Relaxed surfaces of ZnCu6Al (Fm-3m)

Miller indices refer to the conventional cell with roughly a = 7.3 Å. A slab's termination, or an adsorbate's site, needn't be the most stable one. Unless it was free, the lattice is the bulk crystal's, which may come from another functional.

A (111) slab (3 Al, 18 Cu and 3 Zn atoms), relaxed in r2SCAN with the first 8 atoms held:
24
Lattice="5.1424 0 0 -2.5712 4.4535 0 0 0 24.6369" pbc="T T F"
Cu 0 1.484 11.269
Al 2.571 1.484 11.269
Cu -1.286 3.711 11.269
Cu 1.286 3.711 11.269
Cu 1.286 0.742 13.368
Cu 3.857 0.742 13.368
Zn 0 2.969 13.368
Cu 2.571 2.969 13.368
Al 0 2.969 6.987
Cu 1.29 0.745 7.107
Cu 3.852 0.745 7.107
Cu 2.571 2.964 7.107
Zn 0 0 9.179
Cu -1.282 2.229 9.18
Cu 1.282 2.229 9.18
Cu 0 4.449 9.18
Al 0 0 15.46
Cu 2.571 0.007 15.452
Cu 1.292 2.223 15.452
Cu 3.851 2.223 15.452
Cu 0 1.489 17.51
Cu -1.281 3.709 17.51
Cu 1.281 3.709 17.51
Zn 2.571 1.484 17.669

A (100) slab (3 Al, 18 Cu and 3 Zn atoms), relaxed in r2SCAN with the first 8 atoms held:
24
Lattice="5.1424 0 0 0 5.1424 0 0 0 23.2306" pbc="T T F"
Al 0 0 10.706
Cu 2.571 0 10.706
Cu 0 2.571 10.706
Zn 2.571 2.571 10.706
Cu 1.286 1.286 12.524
Cu 3.857 1.286 12.524
Cu 1.286 3.857 12.524
Cu 3.857 3.857 12.524
Zn 0 0 7.055
Al 2.571 2.571 7.055
Cu 2.571 0 7.152
Cu 0 2.571 7.152
Cu 1.285 1.285 8.89
Cu 3.858 1.285 8.89
Cu 1.285 3.858 8.89
Cu 3.858 3.858 8.89
Zn 0 0 14.344
Cu 2.571 0 14.324
Cu 0 2.571 14.324
Al 2.571 2.571 14.353
Cu 1.283 1.283 16.068
Cu 3.86 1.283 16.068
Cu 1.283 3.86 16.068
Cu 3.86 3.86 16.068

A (110) slab (4 Al, 24 Cu and 4 Zn atoms), relaxed in r2SCAN:
32
Lattice="5.1424 0 0 0 7.2725 0 0 0 24.4249" pbc="T T F"
Cu 1.283 1.83 7.302
Cu 3.859 1.83 7.302
Zn 0 7.158 8.234
Al 0 3.74 8.273
Cu 2.571 3.671 8.378
Cu 2.571 7.262 8.394
Cu 1.277 5.459 9.587
Cu 3.866 5.459 9.587
Cu 1.282 1.813 9.714
Cu 3.861 1.813 9.714
Cu 0 3.632 10.912
Zn 2.571 3.662 10.925
Al 2.571 7.238 10.933
Cu 0 7.261 10.921
Cu 1.295 1.811 12.227
Cu 3.847 1.811 12.227
Cu 1.276 5.448 12.198
Cu 3.867 5.448 12.198
Zn 0 0.026 13.5
Al 0 3.602 13.492
Cu 2.571 3.625 13.504
Cu 2.571 7.268 13.512
Cu 1.289 5.449 14.71
Cu 3.853 5.449 14.71
Cu 1.295 1.823 14.838
Cu 3.848 1.823 14.838
Cu 0 0.035 16.046
Cu 0 3.626 16.031
Al 2.571 0.103 16.152
Zn 2.571 3.522 16.191
Cu 1.288 5.467 17.123
Cu 3.854 5.467 17.123

A (331) slab (7 Al, 42 Cu and 7 Zn atoms), relaxed in r2SCAN with the first 24 atoms held:
56
Lattice="5.1424 0 0 2.5712 11.2077 0 0 0 24.9848" pbc="T T F"
Cu 2.571 4.719 10.407
Al 5.142 4.719 10.407
Cu 3.857 10.323 10.407
Cu 6.428 10.323 10.407
Cu 2.571 1.18 11.241
Zn 5.142 1.18 11.241
Cu 3.857 6.784 11.241
Cu 6.428 6.784 11.241
Cu 1.286 3.244 12.075
Cu 3.857 3.244 12.075
Al 2.571 8.848 12.075
Cu 5.142 8.848 12.075
Zn 2.571 5.309 12.909
Cu 5.142 5.309 12.909
Cu 3.857 10.913 12.909
Cu 6.428 10.913 12.909
Al 2.571 1.77 13.744
Cu 5.142 1.77 13.744
Cu 3.857 7.373 13.744
Cu 6.428 7.373 13.744
Cu 1.286 3.834 14.578
Cu 3.857 3.834 14.578
Cu 2.571 9.438 14.578
Zn 5.142 9.438 14.578
Al 2.568 7.68 7.166
Cu 5.14 7.68 7.206
Cu 1.274 2.152 7.252
Cu 3.864 2.153 7.253
Zn 2.568 4.224 7.754
Cu 5.14 4.169 7.94
Cu 3.844 9.709 7.925
Cu 6.437 9.709 7.924
Al 2.57 0.539 8.653
Cu 5.141 0.542 8.682
Cu 3.842 6.162 8.71
Cu 6.438 6.162 8.711
Cu 1.291 2.655 9.621
Cu 3.851 2.656 9.621
Zn 5.142 8.247 9.601
Cu 2.57 8.252 9.64
Cu 2.572 5.909 15.348
Cu 1.283 0.295 15.363
Cu 3.861 0.294 15.363
Al 5.143 5.898 15.387
Cu 2.572 2.398 16.285
Zn 5.143 2.416 16.348
Cu 3.848 7.992 16.278
Cu 6.439 7.993 16.277
Cu 1.302 4.437 17.048
Cu 3.843 4.437 17.048
Cu 5.143 9.983 17.07
Al 2.573 9.963 17.174
Cu 1.298 0.805 17.734
Cu 3.847 0.804 17.735
Zn 2.572 6.458 17.827
Cu 5.144 6.461 17.754
